Relaxed point defects in BeZn7Se8 (F-43m)

Each is one defect in a periodic cell, named by the atoms that it adds and removes. Nearby atoms may have rearranged, and its site needn't be the most stable one. Unless it was free, the lattice is the bulk crystal's, which may come from another functional.

One Se vacancy (Be4Se31Zn28, charge +2), relaxed in r2SCAN+rVV10:
63
Lattice="0 11.1627 0 -11.1627 0 0 0 0 11.1627" pbc="T T T"
Be -11.15 0.014 0.001
Zn -8.375 2.788 0.026
Zn -2.796 2.78 0.002
Be -5.577 5.587 0.024
Zn -8.384 8.368 0.003
Zn -2.787 8.377 0.076
Se -9.837 1.328 1.335
Se -6.899 4.265 1.329
Se -4.261 6.903 1.317
Se -1.311 9.852 1.332
Se -4.19 1.394 1.398
Se -1.391 4.189 1.377
Se -9.771 6.973 1.397
Se -6.975 9.775 1.376
Zn -2.794 5.592 2.739
Zn -5.573 8.371 2.738
Zn -8.374 0.006 2.79
Zn -11.159 2.79 2.79
Zn -5.587 2.789 2.789
Zn -8.376 5.576 2.789
Zn -0.008 8.37 2.782
Zn -2.793 11.156 2.782
Se -1.393 1.381 4.184
Se -4.135 4.186 4.187
Se -1.335 6.872 4.248
Se -6.979 7.031 4.186
Se -9.783 9.772 4.182
Se -4.294 9.831 4.247
Se -6.907 1.333 4.257
Se -9.829 4.255 4.258
Zn -5.888 5.278 5.288
Zn -2.508 8.658 5.268
Be -5.574 0.037 5.579
Zn -0.002 -0.001 5.592
Zn -2.79 2.738 5.599
Zn -8.374 2.787 5.585
Be -11.127 5.591 5.577
Zn -8.429 8.375 5.598
Se -4.258 1.316 6.903
Se -1.328 4.257 6.865
Se -9.849 6.906 6.904
Se -6.909 9.835 6.866
Se -9.77 1.396 6.977
Se -6.98 4.184 7.04
Se -1.398 9.767 7.022
Zn -2.791 0.064 8.378
Zn -5.577 2.721 8.376
Zn -0.009 2.782 8.368
Zn -8.442 5.587 8.377
Zn -11.101 8.374 8.378
Zn -8.383 11.156 8.367
Zn -2.517 5.261 8.654
Zn -5.901 8.648 8.654
Se -1.322 1.339 9.843
Se -6.989 1.378 9.777
Se -9.784 4.174 9.777
Se -4.3 4.24 9.831
Se -6.925 6.866 9.831
Se -1.405 7.021 9.762
Se -9.825 9.842 9.843
Se -4.142 9.759 9.761
Zn -5.568 0.001 11.16
Zn 0 5.592 11.159

One Se vacancy (Be4Se31Zn28, charge -2), relaxed in r2SCAN+rVV10:
63
Lattice="0 11.1627 0 -11.1627 0 0 0 0 11.1627" pbc="T T T"
Zn -8.372 2.793 0.018
Be -5.616 5.548 0.034
Zn -2.794 8.368 0.012
Se -9.845 1.319 1.323
Se -1.311 9.854 1.31
Se -4.205 1.401 1.395
Se -6.925 4.24 1.381
Se -1.379 4.167 1.362
Se -4.268 6.898 1.352
Se -9.762 6.961 1.395
Se -6.998 9.787 1.361
Zn -8.375 0.006 2.809
Zn -2.789 0.001 2.789
Zn -11.158 2.789 2.808
Zn -2.784 5.545 2.806
Zn -5.62 8.382 2.807
Zn 0 8.376 2.79
Zn -5.584 2.803 2.871
Zn -8.361 5.581 2.872
Se -1.399 1.402 4.218
Se -1.272 6.887 4.2
Se -9.761 9.765 4.219
Se -4.277 9.893 4.201
Se -6.922 1.315 4.299
Se -9.85 4.242 4.3
Se -4.218 4.26 4.263
Se -6.903 6.946 4.264
Zn -3.13 8.033 5.498
Zn -8.304 2.859 5.647
Zn -2.794 2.853 5.615
Be -0.039 5.588 5.601
Zn -8.31 8.37 5.617
Be -5.578 11.126 5.6
Zn -0.067 11.097 5.64
Zn -4.815 6.347 5.76
Se -4.259 1.332 6.916
Se -6.807 4.359 6.864
Se -9.834 6.906 6.917
Se -1.554 9.611 6.879
Se -9.773 1.392 6.986
Se -1.473 4.414 6.968
Se -6.755 9.697 6.967
Zn -5.622 2.858 8.329
Zn -0.093 2.856 8.31
Zn -8.308 5.541 8.329
Zn -3.411 6.002 8.323
Zn -5.157 7.744 8.322
Zn -0.071 8.353 8.342
Zn -8.306 11.076 8.311
Zn -2.816 11.091 8.342
Se -6.996 1.405 9.731
Se -9.762 4.166 9.731
Se -1.476 6.937 9.724
Se -4.228 9.684 9.724
Se -1.342 1.301 9.788
Se -9.861 9.824 9.789
Se -4.295 4.228 9.885
Se -6.934 6.869 9.882
Be 0.001 0.003 11.122
Zn -2.803 2.769 11.128
Zn -0.006 5.585 11.108
Zn -8.393 8.362 11.127
Zn -5.579 11.157 11.105

One Se vacancy (Be4Se31Zn28, charge -1, atomic moments summing to 0.6 μB), relaxed in r2SCAN+rVV10:
63
Lattice="0 11.1627 0 -11.1627 0 0 0 0 11.1627" pbc="T T T"
Zn -8.37 2.793 0.009
Be -5.596 5.568 0.001
Zn -2.794 8.368 0.01
Se -9.84 1.324 1.323
Se -4.263 6.901 1.337
Se -1.321 9.843 1.313
Se -4.212 1.405 1.395
Se -1.398 4.178 1.371
Se -6.91 4.255 1.354
Se -9.758 6.953 1.393
Se -6.986 9.766 1.369
Zn -8.37 0.003 2.798
Zn -11.16 2.793 2.798
Zn -2.791 5.57 2.801
Zn -5.597 8.373 2.801
Zn -0.004 8.372 2.79
Zn -2.791 11.158 2.791
Zn -5.588 2.833 2.871
Zn -8.334 5.576 2.871
Se -1.406 1.409 4.21
Se -1.317 6.902 4.244
Se -9.756 9.758 4.21
Se -4.265 9.847 4.243
Se -6.916 1.32 4.295
Se -9.844 4.247 4.296
Se -4.213 4.299 4.291
Se -6.867 6.951 4.29
Zn -2.805 2.837 5.612
Be -0.038 5.589 5.6
Zn -3.098 8.068 5.59
Zn -8.327 8.359 5.612
Be -5.576 11.126 5.6
Zn -0.06 11.104 5.615
Zn -8.306 2.857 5.653
Zn -4.985 6.18 5.912
Se -4.259 1.322 6.917
Se -6.806 4.359 6.889
Se -9.843 6.906 6.917
Se -1.532 9.632 6.898
Se -9.776 1.389 6.988
Se -1.46 4.391 6.961
Se -6.773 9.703 6.961
Zn -3.273 5.916 8.194
Zn -5.245 7.888 8.19
Zn -5.609 2.841 8.338
Zn -0.087 2.835 8.345
Zn -8.323 5.558 8.338
Zn -8.331 11.077 8.344
Zn -0.061 8.358 8.354
Zn -2.808 11.103 8.353
Se -6.985 1.396 9.736
Se -9.767 4.18 9.737
Se -1.504 6.943 9.694
Se -4.221 9.658 9.694
Se -1.347 1.299 9.806
Se -4.277 4.274 9.831
Se -6.889 6.889 9.83
Se -9.865 9.818 9.807
Be -0.001 0.001 11.143
Zn -2.809 2.786 11.12
Zn -0.033 5.587 11.107
Zn -8.378 8.356 11.118
Zn -5.577 11.13 11.106

One Se vacancy (Be4Se31Zn28, charge -3, atomic moments summing to 0.5 μB), relaxed in r2SCAN+rVV10:
63
Lattice="0 11.1627 0 -11.1627 0 0 0 0 11.1627" pbc="T T T"
Zn -8.364 2.784 0.001
Zn -11.132 5.566 0.016
Se -9.848 1.334 1.321
Se -6.909 4.244 1.339
Se -4.254 6.916 1.344
Se -6.988 9.803 1.344
Se -1.338 9.875 1.337
Se -4.221 1.383 1.404
Se -1.393 4.163 1.39
Se -9.758 6.997 1.399
Zn -8.375 0.004 2.793
Zn 0 2.787 2.825
Zn -8.375 5.573 2.799
Zn -2.786 5.577 2.826
Zn -5.583 8.431 2.796
Zn -0.042 8.359 2.809
Zn -2.848 11.153 2.847
Zn -5.581 2.826 2.859
Se -7.004 7.011 4.145
Se -1.429 1.425 4.226
Se -9.803 9.794 4.195
Se -6.93 1.335 4.266
Se -9.837 4.251 4.276
Se -4.249 4.297 4.268
Se -1.315 6.899 4.259
Se -4.262 9.839 4.282
Zn -8.316 2.847 5.645
Zn -2.828 2.876 5.622
Be -0.021 5.598 5.579
Zn -8.335 8.424 5.597
Be -5.608 11.134 5.571
Zn -0.1 11.109 5.652
Zn -5.185 6.297 5.78
Zn -3.243 7.819 5.788
Se -4.261 1.335 6.913
Se -6.848 4.352 6.87
Se -9.821 6.922 6.907
Se -1.539 9.615 6.898
Se -6.811 9.771 6.926
Se -9.792 1.403 6.98
Se -1.413 4.383 6.96
Zn -5.017 7.39 8.095
Zn -0.086 2.83 8.345
Zn -5.578 2.892 8.331
Zn -3.066 6.001 8.316
Zn -0.031 8.389 8.347
Zn -8.308 11.107 8.301
Zn -8.304 5.586 8.361
Zn -2.829 11.067 8.359
Se -6.963 1.421 9.723
Se -9.758 4.174 9.74
Se -4.263 9.616 9.654
Se -1.355 1.295 9.811
Se -6.876 6.897 9.847
Se -1.33 6.99 9.831
Se -9.839 9.858 9.807
Se -4.229 4.255 9.869
Be -0.008 0.004 11.141
Zn -2.829 2.761 11.149
Zn -8.364 8.354 11.103
Zn -5.536 11.118 11.06
Be -5.584 5.568 11.158
Zn -2.803 8.401 11.152

One Zn vacancy (Be4Se32Zn27, charge -2), relaxed in r2SCAN+rVV10:
63
Lattice="0 11.1627 0 -11.1627 0 0 0 0 11.1627" pbc="T T T"
Be -11.102 0.032 0.019
Be -5.585 5.576 0.007
Zn -2.792 8.369 0.024
Zn -8.439 2.733 0.077
Zn -2.726 2.852 0.063
Zn -0.07 5.515 0.062
Se -9.92 1.351 1.348
Se -6.918 4.259 1.327
Se -4.256 6.895 1.336
Se -1.326 9.843 1.314
Se -4.183 1.391 1.386
Se -9.767 6.971 1.388
Se -6.982 9.781 1.399
Se -1.289 4.081 1.499
Zn -8.445 0.073 2.729
Zn -2.724 5.517 2.729
Zn -5.587 2.793 2.789
Zn -8.441 5.51 2.848
Zn -5.579 8.375 2.789
Zn -0.009 8.375 2.789
Zn -2.725 0.06 2.853
Se -1.28 1.517 4.064
Se -6.928 1.338 4.246
Se -9.921 4.235 4.23
Se -4.182 4.196 4.192
Se -6.982 6.974 4.176
Se -9.76 9.773 4.191
Se -4.252 9.851 4.244
Se -1.33 6.911 4.256
Zn -0.067 0.072 5.51
Zn -2.725 2.728 5.523
Zn -8.445 2.857 5.509
Be -5.581 0.025 5.556
Be -11.102 5.564 5.55
Zn -5.585 5.584 5.58
Zn -8.37 8.37 5.593
Zn -2.791 8.375 5.565
Se -4.253 1.338 6.893
Se -1.325 4.268 6.901
Se -9.835 6.922 6.921
Se -6.89 9.85 6.895
Se -9.758 1.392 6.971
Se -6.979 4.182 6.967
Se -4.187 6.983 6.981
Se -1.392 9.785 6.959
Zn -2.791 0.019 8.369
Zn -5.579 2.79 8.373
Zn -0.009 2.79 8.368
Zn -8.375 5.583 8.371
Zn -2.791 5.558 8.375
Zn -5.595 8.374 8.372
Zn -0.005 8.373 8.373
Zn -8.371 11.151 8.374
Se -1.331 1.327 9.834
Se -6.984 1.405 9.772
Se -9.765 4.189 9.772
Se -4.256 4.248 9.849
Se -6.903 6.907 9.836
Se -1.398 6.97 9.775
Se -9.834 9.824 9.825
Se -4.186 9.765 9.761
Zn -5.585 0.002 11.161
Zn -8.374 8.372 11.16

One Zn vacancy (Be4Se32Zn27, charge -1, atomic moments summing to 0.7 μB), relaxed in r2SCAN+rVV10:
63
Lattice="0 11.1627 0 -11.1627 0 0 0 0 11.1627" pbc="T T T"
Be -11.111 0.022 0.011
Be -5.585 5.569 0.011
Zn -2.788 8.373 0.026
Zn -8.438 2.731 0.076
Zn -2.738 2.802 0.051
Zn -0.044 5.523 0.057
Se -9.932 1.357 1.344
Se -6.923 4.257 1.326
Se -4.247 6.891 1.334
Se -1.323 9.845 1.318
Se -4.187 1.387 1.398
Se -9.761 6.972 1.392
Se -6.984 9.785 1.398
Se -1.314 4.103 1.485
Zn -8.45 0.068 2.736
Zn -5.599 2.792 2.789
Zn -8.437 5.512 2.845
Zn -2.743 5.534 2.773
Zn -5.574 8.375 2.79
Zn -0.004 8.376 2.788
Zn -2.714 0.059 2.857
Se -1.266 1.55 4.039
Se -6.935 1.333 4.244
Se -9.925 4.245 4.231
Se -4.189 4.186 4.193
Se -6.983 6.974 4.174
Se -9.765 9.781 4.191
Se -4.247 9.853 4.24
Se -1.331 6.92 4.257
Zn -0.081 0.075 5.503
Zn -2.719 2.727 5.524
Zn -8.448 2.831 5.513
Be -5.575 0.024 5.556
Be -11.123 5.574 5.56
Zn -5.585 5.585 5.58
Zn -8.369 8.373 5.592
Zn -2.794 8.38 5.573
Se -4.249 1.342 6.892
Se -1.324 4.265 6.902
Se -9.829 6.918 6.916
Se -6.891 9.854 6.891
Se -9.768 1.389 6.965
Se -6.988 4.182 6.959
Se -4.188 6.981 6.982
Se -1.384 9.783 6.963
Zn -2.793 0.011 8.365
Zn -5.574 2.79 8.37
Zn -0.005 2.793 8.369
Zn -8.373 5.585 8.373
Zn -2.787 5.558 8.372
Zn -11.157 8.368 8.375
Zn -5.597 8.376 8.37
Zn -8.369 11.151 8.372
Se -1.327 1.323 9.828
Se -6.982 1.41 9.771
Se -9.76 4.187 9.775
Se -6.898 6.905 9.838
Se -1.398 6.965 9.782
Se -9.828 9.825 9.824
Se -4.185 9.764 9.764
Se -4.242 4.245 9.855
Zn -5.585 0.001 11.158
Zn -8.37 8.373 11.158

One Be vacancy (Be3Se32Zn28, charge -2), relaxed in r2SCAN+rVV10:
63
Lattice="0 11.1627 0 -11.1627 0 0 0 0 11.1627" pbc="T T T"
Zn -8.389 2.774 0.081
Zn -2.767 8.394 0.079
Se -6.881 4.282 1.317
Se -4.267 6.896 1.325
Se -1.332 9.83 1.326
Se -9.804 1.359 1.367
Se -4.18 1.403 1.402
Se -1.398 4.187 1.396
Se -9.76 6.983 1.402
Se -6.976 9.765 1.396
Zn -8.387 0.067 2.779
Zn -11.096 2.776 2.779
Zn -5.595 2.79 2.787
Zn -8.372 5.569 2.787
Zn -2.79 5.589 2.789
Zn -5.575 8.373 2.789
Zn -0.083 8.398 2.762
Zn -2.765 11.079 2.761
Se -1.406 1.401 4.179
Se -4.188 4.19 4.188
Se -6.973 6.975 4.188
Se -9.762 9.757 4.179
Se -6.892 1.33 4.271
Se -9.833 4.272 4.27
Se -1.326 6.897 4.264
Se -4.266 9.836 4.264
Zn -11.16 0.002 5.579
Be -5.573 0.006 5.569
Zn -8.379 2.784 5.578
Zn -2.788 2.79 5.595
Be -11.157 5.59 5.569
Zn -5.58 5.582 5.579
Zn -8.372 8.375 5.595
Zn -2.791 8.372 5.573
Se -4.273 1.328 6.888
Se -1.32 4.284 6.88
Se -9.834 6.89 6.887
Se -6.878 9.843 6.879
Se -9.763 1.399 6.988
Se -6.97 4.192 6.97
Se -4.189 6.974 6.971
Se -1.398 9.764 6.974
Zn -2.782 0.067 8.383
Zn -5.577 2.783 8.377
Zn -0.084 2.774 8.387
Zn -8.379 5.585 8.376
Zn -2.791 5.569 8.372
Zn -11.096 8.381 8.383
Zn -5.595 8.373 8.372
Zn -8.388 11.078 8.387
Se -6.988 1.399 9.761
Se -1.371 1.358 9.801
Se -9.764 4.175 9.761
Se -4.273 4.272 9.832
Se -6.892 6.889 9.832
Se -1.404 6.981 9.759
Se -9.805 9.792 9.801
Se -4.181 9.758 9.759
Zn -2.781 2.777 11.093
Zn -8.386 8.382 11.093
Zn -5.579 0.003 11.16
Zn -11.16 5.584 11.16
Be -5.572 5.591 11.155

One interstitial Se atom (Be4Se33Zn28, charge -2), relaxed in r2SCAN+rVV10:
65
Lattice="0 11.1627 0 -11.1627 0 0 0 0 11.1627" pbc="T T T"
Zn -2.794 2.789 0.004
Be -0.13 0.271 0.129
Be -5.305 5.447 0.129
Se -9.732 7.009 1.345
Se -9.817 1.421 1.383
Se -4.187 1.388 1.406
Se -6.839 4.223 1.352
Se -1.392 4.189 1.393
Se -4.157 6.925 1.384
Se -6.995 9.746 1.356
Se -1.353 9.899 1.35
Zn -8.346 5.585 2.748
Zn -5.602 2.764 2.81
Zn -0.004 2.787 2.794
Zn -2.794 5.576 2.796
Zn -11.157 8.393 2.75
Zn -5.58 8.368 2.784
Zn -2.811 11.137 2.81
Zn -8.375 11.161 2.783
Se -6.905 1.332 4.244
Se -1.407 1.388 4.187
Se -9.813 4.195 4.154
Se -4.191 4.171 4.189
Se -1.382 6.927 4.156
Se -6.984 6.988 4.192
Se -9.757 9.76 4.193
Se -4.244 9.835 4.245
Be -0.131 5.444 5.302
Be -5.527 0.049 5.528
Zn -8.374 2.792 5.579
Zn -2.813 2.763 5.6
Zn -5.584 5.583 5.584
Zn -2.784 8.366 5.581
Zn -11.161 11.161 5.586
Zn -8.443 8.303 5.722
Se -10.103 6.634 6.527
Se -1.353 4.22 6.838
Se -6.781 9.96 6.781
Se -4.245 1.331 6.905
Se -9.75 1.382 6.985
Se -6.992 4.216 6.994
Se -4.195 6.989 6.985
Se -1.359 9.747 6.994
Zn -11.158 2.822 8.346
Zn -2.749 5.584 8.342
Zn -2.784 0 8.375
Zn -5.579 2.791 8.376
Zn -8.368 5.747 8.366
Zn -5.723 8.307 8.442
Zn -10.986 8.377 8.367
Zn -8.44 11.012 8.439
Se -8.593 8.14 8.584
Se -9.737 4.225 9.735
Se -1.348 7.007 9.732
Se -6.986 1.381 9.75
Se -1.385 1.423 9.818
Se -4.155 4.197 9.812
Se -4.192 9.759 9.756
Se -6.531 6.637 10.098
Se -10.102 10.207 10.1
Zn -8.365 8.374 10.979
Zn -8.348 2.822 11.157
Zn -11.155 5.587 11.155
Zn -2.752 8.391 11.157
Zn -5.585 11.16 11.161

One interstitial Se atom (Be4Se33Zn28, charge -1, atomic moments summing to 0.7 μB), relaxed in r2SCAN+rVV10:
65
Lattice="0 11.1627 0 -11.1627 0 0 0 0 11.1627" pbc="T T T"
Zn -8.34 2.794 0.045
Zn -2.791 2.776 0.006
Zn -11.144 5.59 0
Zn -2.774 8.391 0.022
Zn -5.577 11.153 0.009
Be -0.047 0.196 0.088
Be -5.33 5.484 0.148
Se -9.721 7.006 1.344
Se -6.999 9.72 1.32
Se -1.327 9.894 1.329
Se -9.82 1.405 1.379
Se -4.187 1.386 1.414
Se -6.84 4.243 1.358
Se -1.384 4.176 1.38
Se -4.179 6.936 1.403
Zn -8.336 0.011 2.723
Zn -5.601 2.755 2.826
Zn -0.001 2.791 2.8
Zn -2.825 5.526 2.76
Zn -8.353 5.59 2.761
Zn -11.15 8.395 2.751
Zn -5.593 8.389 2.79
Zn -2.803 11.135 2.813
Se -1.415 6.895 4.1
Se -9.747 9.841 4.119
Se -1.406 1.397 4.191
Se -9.808 4.216 4.193
Se -4.196 4.16 4.202
Se -6.978 6.984 4.199
Se -6.91 1.309 4.265
Se -4.255 9.83 4.272
Be -0.11 5.436 5.361
Be -5.564 0.016 5.588
Zn -8.375 2.787 5.576
Zn -2.798 2.773 5.609
Zn -5.569 5.595 5.583
Zn -8.399 8.385 5.592
Zn -2.733 8.367 5.567
Zn -11.157 11.16 5.576
Se -10.392 7.139 6.248
Se -4.268 1.347 6.91
Se -1.327 4.233 6.875
Se -6.864 9.894 6.887
Se -9.756 1.398 6.974
Se -6.969 4.199 6.972
Se -4.153 6.983 6.965
Se -1.412 9.827 7.002
Zn -2.8 0.063 8.38
Zn -5.57 2.799 8.376
Zn -0.004 2.791 8.36
Zn -2.758 5.573 8.363
Se -8.891 7.626 8.441
Zn -5.59 8.358 8.382
Zn -8.385 11.144 8.414
Zn -11.159 8.508 8.502
Zn -8.06 5.456 8.695
Se -6.955 1.413 9.779
Se -1.35 1.391 9.84
Se -9.754 4.145 9.795
Se -4.178 4.212 9.833
Se -1.392 6.989 9.774
Se -4.162 9.787 9.762
Se -9.95 10.137 10.005
Se -6.487 6.787 10.07
Zn -8.386 8.311 10.892

One interstitial Zn atom (Be4Se32Zn29, charge +2), relaxed in r2SCAN+rVV10:
65
Lattice="0 11.1627 0 -11.1627 0 0 0 0 11.1627" pbc="T T T"
Zn -8.371 2.791 0.01
Zn -2.792 8.372 0.009
Se -9.819 1.307 1.305
Se -6.915 4.28 1.301
Se -4.275 6.926 1.307
Se -1.303 9.829 1.298
Se -4.199 1.378 1.376
Se -1.375 4.215 1.372
Se -9.765 6.982 1.406
Se -6.984 9.76 1.405
Zn -8.372 0.004 2.789
Zn -11.005 2.792 2.787
Zn -5.74 2.787 2.787
Zn -2.781 2.787 2.785
Zn -8.374 5.571 2.787
Zn -2.796 5.739 2.794
Zn -5.58 8.371 2.792
Zn -0.014 8.373 2.788
Zn -2.787 11.004 2.791
Se -1.375 1.382 4.201
Se -4.203 4.198 4.196
Se -6.983 6.978 4.17
Se -9.763 9.762 4.167
Se -6.927 1.308 4.271
Se -9.819 4.273 4.271
Se -1.309 6.926 4.27
Se -4.274 9.82 4.272
Zn -8.374 2.789 5.575
Be -11.145 5.6 5.584
Zn -8.374 8.372 5.592
Zn -2.794 8.368 5.575
Be -5.591 11.155 5.587
Zn -2.791 2.791 5.738
Zn -5.689 5.68 5.687
Zn -11.053 11.047 5.692
Se -4.274 1.307 6.922
Se -1.303 4.28 6.913
Se -9.833 6.913 6.91
Se -6.908 9.839 6.901
Se -9.764 1.409 6.98
Se -6.985 4.173 6.98
Se -4.174 6.98 6.982
Se -1.412 9.761 6.979
Zn -2.794 0.003 8.373
Zn -5.58 2.789 8.37
Zn -0.014 2.79 8.369
Zn -8.377 5.592 8.374
Zn -2.79 5.57 8.372
Zn -11.157 8.369 8.373
Zn -5.599 8.374 8.369
Zn -8.372 11.148 8.37
Se -1.311 1.309 9.816
Se -6.982 1.409 9.762
Se -9.762 4.168 9.758
Se -4.274 4.271 9.816
Se -6.913 6.913 9.828
Se -1.409 6.979 9.763
Se -9.834 9.831 9.828
Se -4.173 9.76 9.76
Zn -2.79 2.791 11.007
Be -5.588 5.6 11.14
Zn -11.058 5.678 11.057
Zn -8.376 8.368 11.149
Zn -5.692 11.05 11.055
Be -11.145 11.157 11.14

One interstitial Be atom (Be5Se32Zn28, charge +2), loosely relaxed in r2SCAN+rVV10:
65
Lattice="0 11.1627 0 -11.1627 0 0 0 0 11.1627" pbc="T T T"
Zn -5.582 0.002 0.001
Zn 0.001 5.582 0
Se -1.31 9.853 1.336
Se -9.862 1.304 1.353
Se -4.158 1.384 1.366
Se -1.379 4.164 1.364
Se -6.856 4.306 1.36
Se -4.291 6.872 1.375
Se -9.777 7.002 1.366
Se -7 9.784 1.364
Zn -8.372 0.006 2.79
Zn -5.592 2.641 2.786
Zn -11.16 2.789 2.793
Be -5.584 5.548 2.815
Zn -8.516 5.572 2.788
Zn -2.645 5.585 2.791
Zn -0.006 8.374 2.787
Zn -5.58 8.516 2.792
Zn -2.786 11.155 2.791
Se -4.246 4.245 4.121
Se -6.916 6.918 4.125
Se -1.409 1.411 4.182
Se -9.76 9.764 4.174
Se -6.927 1.31 4.272
Se -9.857 4.241 4.269
Se -1.308 6.929 4.267
Se -4.238 9.857 4.268
Be -5.578 0.004 5.572
Zn -0.002 0.004 5.578
Zn -8.385 2.783 5.578
Be -11.159 5.589 5.571
Zn -2.787 8.377 5.58
Zn -2.721 2.721 5.697
Zn -5.579 5.582 5.729
Zn -8.44 8.441 5.671
Se -4.275 1.33 6.905
Se -1.322 4.28 6.899
Se -9.831 6.894 6.902
Se -6.89 9.839 6.896
Se -9.77 1.395 6.977
Se -6.996 4.167 6.988
Se -4.166 6.998 6.996
Se -1.393 9.774 6.971
Zn -2.794 0.004 8.372
Zn -5.575 2.79 8.373
Zn -0.007 2.794 8.371
Zn -8.376 5.585 8.372
Zn -2.788 5.571 8.375
Zn -5.594 8.377 8.374
Zn 0 8.37 8.37
Zn -8.372 11.154 8.372
Se -1.323 1.325 9.821
Se -6.966 1.401 9.771
Se -9.763 4.197 9.775
Se -4.258 4.26 9.818
Se -6.91 6.909 9.816
Se -1.398 6.967 9.773
Se -9.845 9.842 9.821
Se -4.198 9.766 9.773
Be -0.002 0.003 11.14
Zn -8.497 2.665 11.096
Zn -2.789 2.789 11.113
Be -5.575 5.596 11.071
Zn -8.378 8.377 11.113
Zn -2.703 8.46 11.109

Se in place of one Zn atom (Be4Se33Zn27, charge +2), relaxed in r2SCAN+rVV10:
64
Lattice="0 11.1627 0 -11.1627 0 0 0 0 11.1627" pbc="T T T"
Zn -2.797 8.376 0.01
Se -9.758 1.155 1.189
Se -1.503 4.239 1.342
Se -6.911 4.261 1.32
Se -4.259 6.912 1.316
Se -1.311 9.829 1.307
Se -4.215 1.406 1.4
Se -9.771 6.973 1.411
Se -6.957 9.753 1.372
Zn -2.855 11.078 2.686
Se -11.157 2.807 2.78
Zn -5.632 2.793 2.79
Zn -8.335 5.6 2.772
Zn -5.572 8.373 2.794
Zn -0.018 8.371 2.79
Zn -8.313 11.105 2.82
Zn -2.866 5.662 2.864
Se -1.428 1.401 4.181
Se -4.215 4.184 4.176
Se -6.972 6.989 4.195
Se -9.765 9.757 4.173
Se -6.919 1.326 4.252
Se -1.328 6.917 4.257
Se -4.24 9.85 4.258
Se -9.758 4.39 4.429
Be -5.576 0.014 5.568
Zn -8.311 2.756 5.64
Zn -5.579 5.598 5.589
Zn -8.365 8.382 5.605
Zn -2.793 8.371 5.575
Zn -11.072 11.122 5.624
Zn -2.855 2.896 5.666
Be -0.044 5.671 5.654
Se -4.239 1.324 6.894
Se -1.312 4.275 6.917
Se -9.826 6.929 6.93
Se -6.889 9.851 6.889
Se -9.763 1.407 6.99
Se -6.958 4.208 6.989
Se -4.178 6.983 6.977
Se -1.398 9.792 6.954
Zn -2.793 0.007 8.376
Zn -5.572 2.788 8.37
Zn -0.017 2.792 8.374
Zn -8.372 5.591 8.385
Zn -2.799 5.571 8.37
Zn -5.595 8.373 8.37
Zn -0.006 8.37 8.373
Zn -8.362 11.133 8.362
Se -1.326 1.325 9.828
Se -6.969 1.383 9.753
Se -9.77 4.172 9.77
Se -4.261 4.264 9.833
Se -6.906 6.905 9.839
Se -1.408 6.967 9.777
Se -9.826 9.811 9.814
Se -4.179 9.766 9.761
Zn -2.866 2.716 11.081
Zn -8.331 2.808 11.139
Zn -11.108 5.615 11.129
Be -0.04 11.092 11.075
Zn -5.578 11.155 11.148
Be -5.587 5.589 11.156
Zn -8.371 8.357 11.153

Se in place of one Zn atom (Be4Se33Zn27, charge +1, atomic moments summing to 0.7 μB), relaxed in r2SCAN+rVV10:
64
Lattice="0 11.1627 0 -11.1627 0 0 0 0 11.1627" pbc="T T T"
Zn -2.819 8.364 -0.001
Se -9.77 1.115 1.115
Se -6.938 4.262 1.315
Se -4.257 6.895 1.321
Se -1.323 9.826 1.283
Se -4.209 1.421 1.388
Se -1.407 4.21 1.371
Se -9.778 6.991 1.395
Se -6.941 9.744 1.38
Zn -2.841 11.1 2.676
Zn -5.635 2.795 2.785
Zn -8.361 5.617 2.776
Zn -2.796 5.588 2.793
Zn -5.547 8.367 2.787
Zn -0.026 8.375 2.788
Zn -8.343 11.112 2.771
Se -10.828 2.511 3.081
Se -6.953 1.34 4.235
Se -1.457 1.34 4.247
Se -4.213 4.194 4.16
Se -6.962 6.995 4.185
Se -9.768 9.764 4.171
Se -4.246 9.87 4.244
Se -1.356 6.936 4.251
Se -9.764 4.462 4.473
Be -5.595 0.031 5.547
Zn -8.33 2.802 5.636
Zn -2.848 2.91 5.649
Zn -5.582 5.588 5.581
Zn -8.364 8.379 5.592
Zn -2.817 8.381 5.569
Zn -11.108 11.103 5.641
Be -0.06 5.711 5.653
Se -4.247 1.335 6.872
Se -1.325 4.3 6.921
Se -9.826 6.947 6.934
Se -6.9 9.866 6.879
Se -9.767 1.411 6.979
Se -6.939 4.202 7.002
Se -4.201 6.99 6.974
Se -1.418 9.769 6.975
Zn -2.817 0.012 8.364
Zn -5.545 2.794 8.376
Zn -0.027 2.793 8.369
Zn -8.371 5.588 8.375
Zn -2.822 5.584 8.381
Zn -5.618 8.38 8.363
Zn -0.007 8.372 8.368
Zn -8.366 11.153 8.364
Se -6.958 1.394 9.746
Se -1.355 1.331 9.809
Se -9.781 4.188 9.752
Se -4.259 4.261 9.849
Se -6.916 6.91 9.833
Se -1.409 6.979 9.765
Se -9.826 9.807 9.794
Se -4.2 9.769 9.754
Be -0.056 11.09 11.031
Zn -8.361 2.804 11.119
Zn -5.58 0.001 11.158
Zn -2.796 2.79 11.155
Zn -11.156 5.593 11.153
Be -5.592 5.591 11.153
Zn -8.369 8.37 11.156
